Relaxed surfaces of CuHg2Te3 (Imm2)

Miller indices refer to the conventional cell with roughly a = 4.5 Å, b = 13.5 Å, c = 6.4 Å. A slab's termination, or an adsorbate's site, needn't be the most stable one. Unless it was free, the lattice is the bulk crystal's, which may come from another functional.

A (010) slab (2 Cu, 4 Hg and 6 Te atoms), relaxed in RPBE:
12
Lattice="4.5549 0 0 0 6.4827 0 0 0 25.6261" pbc="T T F"
Te 2.277 4.747 7.016
Hg 0 6.257 7.73
Cu 2.277 3.396 9.221
Te 0 2.04 9.431
Te 2.277 4.856 11.438
Hg 0 0.204 11.69
Hg 2.277 3.445 13.936
Te 0 1.615 14.188
Te 2.277 5.281 16.195
Cu 0 0.155 16.406
Hg 2.277 3.015 17.896
Te 0 1.506 18.611

A (010) slab with H added as an adsorbate (4 Cu, 1 H, 8 Hg and 12 Te atoms), relaxed in RPBE with the first 16 atoms held:
25
Lattice="4.5549 6.4827 0 -4.5549 6.4827 0 0 0 25.6261" pbc="T T F"
Te -2.277 4.747 5.766
Te 2.277 4.747 5.766
Hg 0 6.257 6.48
Hg 0 12.739 6.48
Cu -2.277 3.396 7.971
Cu 2.277 3.396 7.971
Te 0 2.04 8.181
Te 0 8.522 8.181
Te -2.277 4.856 10.188
Te 2.277 4.856 10.188
Hg 0 0.204 10.44
Hg 0 6.687 10.44
Hg -2.277 3.445 12.686
Hg 2.277 3.445 12.686
Te 0 1.615 12.938
Te 0 8.098 12.938
Te -2.271 5.29 14.968
Te 2.271 5.29 14.968
Cu 0 0.11 15.076
Cu 0 6.68 15.195
Hg -1.876 9.656 16.701
Hg 1.876 9.656 16.701
Te 0 1.816 17.076
Te 0 7.838 17.577
H 0 0.865 18.466

A (010) slab with H added as an adsorbate (4 Cu, 1 H, 8 Hg and 12 Te atoms), relaxed in RPBE with the first 16 atoms held:
25
Lattice="4.5549 6.4827 0 -4.5549 6.4827 0 0 0 25.6261" pbc="T T F"
Te -2.277 4.747 5.766
Te 2.277 4.747 5.766
Hg 0 6.257 6.48
Hg 0 12.739 6.48
Cu -2.277 3.396 7.971
Cu 2.277 3.396 7.971
Te 0 2.04 8.181
Te 0 8.522 8.181
Te -2.277 4.856 10.188
Te 2.277 4.856 10.188
Hg 0 0.204 10.44
Hg 0 6.687 10.44
Hg -2.277 3.445 12.686
Hg 2.277 3.445 12.686
Te 0 1.615 12.938
Te 0 8.098 12.938
Te 2.199 5.409 14.851
Te -2.294 5.244 15.005
Cu 0 0.161 15.123
Cu -0.106 6.716 15.219
Hg -1.442 9.94 16.478
Hg 2.261 9.501 16.72
H 1.039 2.371 17.433
Te -0.207 1.238 17.519
Te -0.017 7.931 17.548

A (010) slab with H added as an adsorbate (4 Cu, 1 H, 8 Hg and 12 Te atoms), relaxed in RPBE with the first 16 atoms held:
25
Lattice="4.5549 6.4827 0 -4.5549 6.4827 0 0 0 25.6261" pbc="T T F"
Te -2.277 4.747 5.766
Te 2.277 4.747 5.766
Hg 0 6.257 6.48
Hg 0 12.739 6.48
Cu -2.277 3.396 7.971
Cu 2.277 3.396 7.971
Te 0 2.04 8.181
Te 0 8.522 8.181
Te -2.277 4.856 10.188
Te 2.277 4.856 10.188
Hg 0 0.204 10.44
Hg 0 6.687 10.44
Hg -2.277 3.445 12.686
Hg 2.277 3.445 12.686
Te 0 1.615 12.938
Te 0 8.098 12.938
Te 2.284 5.319 14.95
Te -2.714 5.007 15.111
Cu -0.108 0.312 15.245
H -1.183 5.854 15.237
Cu 0.29 6.97 15.271
Hg 2.194 3.166 16.714
Hg 2.216 9.286 16.998
Te 0.047 1.529 17.53
Te -0.193 7.996 17.561

A (010) slab with CH3 added as an adsorbate (1 C, 4 Cu, 3 H, 8 Hg and 12 Te atoms), relaxed in RPBE with the first 16 atoms held:
28
Lattice="4.5549 6.4827 0 -4.5549 6.4827 0 0 0 25.6261" pbc="T T F"
Te -2.277 4.747 5.766
Te 2.277 4.747 5.766
Hg 0 6.257 6.48
Hg 0 12.739 6.48
Cu -2.277 3.396 7.971
Cu 2.277 3.396 7.971
Te 0 2.04 8.181
Te 0 8.522 8.181
Te -2.277 4.856 10.188
Te 2.277 4.856 10.188
Hg 0 0.204 10.44
Hg 0 6.687 10.44
Hg -2.277 3.445 12.686
Hg 2.277 3.445 12.686
Te 0 1.615 12.938
Te 0 8.098 12.938
Te -2.275 5.292 14.967
Te 2.274 5.293 14.966
Cu 0 0.124 15.083
Cu -0.001 6.675 15.19
Hg -1.931 9.641 16.696
Hg 1.924 9.64 16.694
Te -0.003 1.786 17.1
Te -0.003 7.856 17.565
C 0 0.604 18.944
H 3.684 6.425 18.92
H -3.627 6.508 18.97
H -0.054 1.289 19.794

A (010) slab (4 Cu, 8 Hg and 12 Te atoms), relaxed in RPBE with the first 16 atoms held:
24
Lattice="4.5549 6.4827 0 -4.5549 6.4827 0 0 0 25.6261" pbc="T T F"
Te -2.277 4.747 5.766
Te 2.277 4.747 5.766
Hg 0 6.257 6.48
Hg 0 12.739 6.48
Cu -2.277 3.396 7.971
Cu 2.277 3.396 7.971
Te 0 2.04 8.181
Te 0 8.522 8.181
Te -2.277 4.856 10.188
Te 2.277 4.856 10.188
Hg 0 0.204 10.44
Hg 0 6.687 10.44
Hg -2.277 3.445 12.686
Hg 2.277 3.445 12.686
Te 0 1.615 12.938
Te 0 8.098 12.938
Te -2.287 5.287 14.94
Te 2.267 5.287 14.938
Cu -0.01 0.158 15.157
Cu -0.011 6.641 15.158
Hg 2.254 9.51 16.645
Hg -2.301 9.518 16.651
Te -0.019 1.522 17.357
Te -0.022 8.005 17.358
